Relaxed point defects in Zr2W3Si4 (Pnma)

Each is one defect in a periodic cell, named by the atoms that it adds and removes. Nearby atoms may have rearranged, and its site needn't be the most stable one. Unless it was free, the lattice is the bulk crystal's, which may come from another functional.

One Zr vacancy (Si32W24Zr15), relaxed in r2SCAN:
71
Lattice="-6.5964 0 6.7553 13.1928 0 0 0 12.5824 0" pbc="T T T"
W 10.966 3.159 0.03
W 4.355 3.16 0.057
Si 2.2 6.83 0.284
Si 8.805 6.835 0.29
Si 2.184 12.076 0.292
Si 8.816 12.055 0.266
Si 6.372 9.448 0.82
Si -0.217 9.467 0.837
Si 1.884 3.04 0.949
Si 8.561 3.145 0.932
Zr 6.629 1.165 1.147
Zr 0.025 5.12 1.142
Zr 6.631 5.133 1.147
W 4.415 7.842 1.101
W 11.017 7.853 1.097
W 4.402 11.015 1.105
W 10.987 11.009 1.102
Zr 3.312 1.178 2.245
Zr 9.907 1.178 2.228
Zr 3.319 5.099 2.214
Zr 9.955 5.112 2.236
Si -1.214 2.995 2.344
W 1.12 7.852 2.278
W 7.706 7.857 2.274
W 1.154 11.01 2.289
W 7.721 11.032 2.265
Si 5.263 3.147 2.439
Si 3.086 9.433 2.565
Si 9.669 9.433 2.559
Si -1.064 12.073 3.033
Si -1.093 6.841 3.091
Si 5.5 6.827 3.101
Si 5.503 12.033 3.098
W 7.684 3.16 3.339
W 1.098 3.175 3.368
W 5.511 9.44 3.444
W -1.097 9.454 3.431
Si 1.04 0.603 3.539
Si 7.682 0.536 3.667
Si 1.09 5.754 3.659
Si 7.706 5.761 3.664
Si -3.053 3.161 4.182
Si 3.528 3.156 4.208
Si 1.331 9.449 4.314
Si 7.923 9.454 4.324
W 5.472 1.548 4.495
W -1.116 1.566 4.507
W -1.12 4.731 4.469
W 5.518 4.724 4.489
Zr -3.338 7.455 4.522
Zr 3.26 7.452 4.52
Zr -3.309 11.415 4.512
Zr 3.249 11.457 4.521
W 2.175 1.547 5.618
W -4.357 1.561 5.602
Zr -0.032 7.464 5.62
Zr 6.561 7.461 5.621
Zr -0.03 11.433 5.598
Zr 6.548 11.427 5.618
W -4.429 4.717 5.662
W 2.176 4.738 5.657
Si -1.966 9.441 5.818
Si 4.616 9.444 5.811
Si 0.212 3.152 5.945
Si 6.8 3.059 5.987
Si -2.207 0.53 6.483
Si -2.211 5.746 6.464
Si 4.394 5.751 6.467
Si 4.509 0.59 6.575
W -4.388 9.446 6.709
W 2.199 9.437 6.699

One W vacancy (Si32W23Zr16), relaxed in r2SCAN:
71
Lattice="-6.5964 0 6.7553 13.1928 0 0 0 12.5824 0" pbc="T T T"
W 4.395 3.155 0.04
W 10.984 3.144 0.063
Si 8.784 6.824 0.271
Si 8.81 12.033 0.29
Si 2.209 12.05 0.284
Si 2.148 6.877 0.419
Si 6.368 9.451 0.815
Si 1.969 3.145 0.94
Si 8.57 3.157 0.928
Si -0.146 9.245 0.949
Zr 0.037 1.161 1.149
Zr 6.635 1.16 1.143
Zr 6.624 5.123 1.128
W 4.428 7.845 1.112
W 10.982 7.839 1.09
W 4.391 11.019 1.132
W 11.033 11.003 1.096
Zr 0.051 5.137 1.151
Zr 3.331 1.163 2.249
Zr 9.926 1.187 2.232
Zr 3.345 5.099 2.229
Zr 9.954 5.135 2.248
W 1.064 11.03 2.237
W 7.694 7.853 2.262
W 7.703 11.026 2.284
Si 5.271 3.142 2.438
Si -1.317 3.161 2.443
Si 2.979 9.33 2.51
Si 9.662 9.436 2.555
Si 5.497 6.823 3.098
Si -1.03 6.892 3.06
Si 5.499 12.044 3.109
Si -1.116 12.053 3.095
W 7.695 3.142 3.314
W 1.091 3.167 3.348
W -1.119 9.448 3.421
W 5.489 9.447 3.409
Si 7.693 5.746 3.645
Si 1.137 5.874 3.571
Si 1.099 0.516 3.661
Si 7.686 0.544 3.667
Si 3.522 3.14 4.206
Si -3.069 3.16 4.209
Si 1.304 9.315 4.217
Si 7.911 9.432 4.32
W -1.104 1.56 4.477
W 5.489 1.56 4.497
W -1.077 4.744 4.476
W 5.489 4.726 4.493
Zr -3.348 7.436 4.519
Zr -3.343 11.399 4.524
Zr 3.251 11.365 4.512
Zr 3.286 7.476 4.555
W -4.421 4.736 5.638
W 2.16 4.726 5.629
Zr 6.582 7.44 5.605
Zr -0.055 7.458 5.62
Zr 0.003 11.379 5.591
Zr 6.562 11.407 5.647
W 2.175 1.547 5.653
W -4.413 1.563 5.655
Si -1.978 9.436 5.818
Si 4.65 9.434 5.841
Si 0.221 3.138 5.936
Si 6.822 3.153 5.946
Si -2.198 0.537 6.471
Si 4.385 0.535 6.474
Si 4.382 5.739 6.469
Si -2.229 5.756 6.459
W -4.39 9.437 6.71
W 2.203 9.452 6.7

One Si vacancy (Si31W24Zr16), relaxed in r2SCAN:
71
Lattice="-6.5964 0 6.7553 13.1928 0 0 0 12.5824 0" pbc="T T T"
W 4.359 3.146 0.004
W 10.986 3.146 0.061
Si 2.2 6.84 0.283
Si 8.812 6.828 0.285
Si 2.2 12.033 0.283
Si 8.812 12.046 0.285
Si 8.496 3.146 0.844
Si -0.225 9.437 0.821
Si 6.376 9.437 0.816
Si 1.957 3.146 0.949
Zr 0.036 1.166 1.146
Zr 6.634 1.164 1.113
Zr 0.036 5.125 1.146
Zr 6.634 5.127 1.113
W 11.024 7.844 1.119
W 4.41 7.852 1.101
W 4.41 11.021 1.101
W 11.024 11.03 1.119
Zr 3.325 1.167 2.231
Zr 9.93 1.199 2.23
Zr 3.325 5.124 2.231
Zr 9.93 5.092 2.23
W 1.098 7.848 2.278
W 7.716 7.852 2.268
W 1.098 11.026 2.278
W 7.716 11.021 2.268
Si 5.283 3.146 2.38
Si -1.315 3.146 2.464
Si 3.067 9.437 2.556
Si 9.681 9.437 2.559
Si -1.104 6.789 3.123
Si 5.509 6.829 3.083
Si 5.509 12.044 3.083
Si -1.104 12.085 3.123
W 7.679 3.146 3.312
W 1.089 3.146 3.372
W -1.088 9.437 3.441
W 5.499 9.437 3.428
Si 7.687 0.546 3.644
Si 7.687 5.745 3.644
Si 1.099 0.55 3.683
Si 1.099 5.742 3.683
Si -3.065 3.146 4.206
Si 3.518 3.146 4.203
Si 1.324 9.437 4.328
Si 7.923 9.437 4.316
W -1.042 1.611 4.548
W 5.48 1.562 4.471
W -1.042 4.68 4.548
W 5.48 4.729 4.471
Zr 3.261 7.444 4.522
Zr -3.339 7.452 4.516
Zr -3.339 11.422 4.516
Zr 3.261 11.43 4.522
W -4.429 1.554 5.648
W -4.429 4.737 5.648
Zr -0.028 7.432 5.624
Zr 6.555 7.456 5.608
Zr -0.028 11.442 5.624
Zr 6.555 11.417 5.608
W 2.192 1.569 5.655
W 2.192 4.722 5.655
Si -1.966 9.437 5.814
Si 4.619 9.437 5.816
Si 6.808 3.146 5.936
Si 4.39 0.544 6.47
Si -2.202 0.556 6.47
Si -2.202 5.735 6.47
Si 4.39 5.748 6.47
W -4.396 9.437 6.703
W 2.207 9.437 6.701
